Relaxed structures: Cmc21 Si2N2O(110) on Pnma Sr2Ge(100)

2 cells of Si2N2O(110) on 1 of Sr2Ge(100), with [1-10] along [010]; the film is strained by −1.3% and −1.5% in the plane and +0.7% along its normal. The learned potential PET-MAD placed the film on the substrate, for up to three pairs of terminations. DFT then relaxed up to 6 Å on each side of the interface, with the rest of the substrate held and the rest of the film rigid, and the same atoms of each slab alone.

The interface (12 Ge, 32 N, 16 O, 32 Si and 24 Sr atoms), relaxed in r2SCAN+rVV10:
116
Lattice="5.1402 0 0 0 9.5694 0 0 0 56" pbc="T T F"
Sr 1.286 7.729 7.343
Sr 1.284 3.782 7.826
Ge 3.856 5.863 8.574
Ge 1.287 0.982 9.047
Sr 3.858 8.996 9.698
Sr 3.861 3.115 10.674
Sr 1.289 6.472 11.036
Sr 1.285 0.746 12.201
Ge 3.855 8.595 12.902
Ge 1.285 3.81 12.959
Sr 3.855 5.537 13.726
Sr 3.855 1.677 14.808
Sr 1.285 7.893 15.109
Sr 1.285 4.032 16.191
Ge 1.285 0.974 17.015
Ge 3.855 5.759 16.957
Sr 3.855 8.817 17.781
Sr 3.855 3.108 18.863
Sr 1.285 6.461 19.164
Sr 1.285 0.753 20.246
Ge 3.855 8.595 21.013
Ge 1.285 3.81 21.07
Sr 3.855 5.537 21.837
Sr 3.855 1.677 22.918
Sr 1.285 7.893 23.22
Sr 1.285 4.032 24.301
Ge 1.285 0.974 25.125
Ge 3.855 5.759 25.068
Sr 3.89 8.819 25.882
Sr 3.739 3.201 27.014
Sr 1.158 6.449 27.355
Sr 1.304 0.695 28.387
Ge 1.043 3.786 28.967
Ge 4.243 8.343 28.966
Sr 3.402 5.608 30.499
Sr 3.541 1.184 30.827
Si 0.655 3.349 31.244
Si 0.396 8.105 31.273
N 0.837 1.671 31.411
N 0.681 6.461 31.445
O 4.177 3.627 31.92
O 4.184 8.628 32.137
N 1.591 8.904 32.391
N 1.629 4.146 32.485
Si 1.261 0.962 32.866
Si 1.259 5.795 32.862
Si 3.025 3.394 33.111
Si 2.958 8.181 33.11
N 2.824 6.483 33.328
N 2.803 1.699 33.37
O 0.236 1.137 34.128
O 0.268 5.961 34.158
Si 3.821 0.963 34.571
N 3.447 4.102 34.61
Si 3.845 5.774 34.553
N 3.346 8.89 34.63
N 3.575 1.712 36.098
N 3.566 6.491 36.094
Si 3.203 3.381 36.154
Si 3.193 8.159 36.163
O 1.692 3.655 36.683
O 1.692 8.44 36.683
N 4.271 4.107 37.285
N 4.271 8.892 37.285
Si 4.053 0.988 37.589
Si 4.053 5.772 37.589
Si 0.583 3.377 37.829
Si 0.583 8.162 37.829
N 0.365 1.713 38.135
N 0.365 6.498 38.135
O 2.95 1.267 38.742
O 2.95 6.052 38.742
Si 1.442 0.985 39.26
N 1.075 4.102 39.314
Si 1.442 5.77 39.26
N 1.075 8.886 39.314
N 1.262 1.709 40.807
N 1.262 6.494 40.807
Si 0.902 3.379 40.861
Si 0.902 8.163 40.861
O 4.537 3.655 41.386
O 4.537 8.44 41.386
N 1.976 4.107 41.988
N 1.976 8.892 41.988
Si 1.758 0.988 42.292
Si 1.758 5.772 42.292
Si 3.428 3.377 42.532
Si 3.428 8.162 42.532
N 3.21 1.713 42.838
N 3.21 6.498 42.838
O 0.655 1.267 43.445
O 0.655 6.052 43.445
Si 4.286 0.981 43.958
N 3.932 4.097 44.012
Si 4.286 5.766 43.958
N 3.932 8.882 44.012
N 4.076 1.701 45.506
N 4.076 6.486 45.506
Si 3.701 3.376 45.554
Si 3.701 8.16 45.554
O 2.163 3.638 45.995
O 2.163 8.423 45.995
N 4.765 4.096 46.705
N 4.765 8.881 46.705
Si 4.599 0.986 46.977
Si 4.599 5.77 46.977
Si 1.124 3.403 47.258
Si 1.124 8.188 47.258
N 0.922 1.714 47.475
N 0.922 6.499 47.475
O 3.527 1.398 48.164
O 3.527 6.183 48.164
Si 2.058 0.789 48.269
Si 2.058 5.574 48.269
N 1.704 4.067 48.675
N 1.704 8.851 48.675

The strained slab of Cmc21 Si2N2O(110) alone (32 N, 16 O and 32 Si atoms), relaxed in r2SCAN+rVV10:
80
Lattice="5.1402 0 0 0 9.5694 0 0 0 30.24" pbc="T T F"
N 0.649 1.701 6.499
N 0.649 6.485 6.499
Si 0.298 3.209 6.894
Si 0.298 7.994 6.894
O 3.969 3.814 7.009
O 3.969 8.598 7.009
N 1.44 4.132 7.683
N 1.44 8.916 7.683
Si 1.233 1.037 7.912
Si 1.233 5.822 7.912
Si 2.898 3.402 8.197
Si 2.898 8.186 8.197
N 2.737 1.728 8.464
N 2.737 6.512 8.464
O 0.199 1.253 9.182
O 0.199 6.038 9.182
Si 3.799 1.006 9.62
Si 3.799 5.791 9.62
N 3.415 4.115 9.668
N 3.415 8.9 9.669
N 3.567 1.725 11.165
Si 3.21 3.395 11.221
N 3.567 6.51 11.165
Si 3.21 8.18 11.221
O 1.704 3.675 11.742
O 1.704 8.46 11.742
N 4.283 4.127 12.344
N 4.283 8.912 12.344
Si 4.065 1.008 12.648
Si 4.065 5.793 12.648
Si 0.596 3.397 12.888
Si 0.596 8.182 12.888
N 0.377 1.733 13.194
N 0.377 6.518 13.194
O 2.962 1.287 13.801
O 2.962 6.072 13.801
Si 1.454 1.005 14.319
Si 1.454 5.79 14.319
N 1.087 4.122 14.373
N 1.087 8.906 14.373
N 1.274 1.729 15.866
Si 0.914 3.399 15.92
N 1.274 6.514 15.866
Si 0.914 8.183 15.92
O 4.549 3.675 16.445
O 4.549 8.46 16.445
N 1.988 4.127 17.047
N 1.988 8.912 17.047
Si 1.77 1.008 17.351
Si 1.77 5.793 17.351
Si 3.441 3.397 17.591
Si 3.441 8.182 17.591
N 3.222 1.733 17.897
N 3.222 6.518 17.897
O 0.667 1.287 18.504
O 0.667 6.072 18.504
Si 4.299 1.001 19.017
Si 4.299 5.786 19.017
N 3.944 4.117 19.071
N 3.944 8.902 19.071
N 4.088 1.721 20.565
Si 3.713 3.396 20.613
N 4.088 6.506 20.565
Si 3.713 8.18 20.613
O 2.175 3.658 21.053
O 2.175 8.443 21.053
N 4.777 4.116 21.764
N 4.777 8.901 21.764
Si 4.611 1.006 22.035
Si 4.611 5.79 22.035
Si 1.136 3.423 22.316
Si 1.136 8.208 22.316
N 0.934 1.734 22.534
N 0.934 6.519 22.534
O 3.539 1.419 23.223
O 3.539 6.203 23.223
Si 2.07 0.809 23.328
Si 2.07 5.594 23.328
N 1.716 4.087 23.734
N 1.716 8.871 23.734
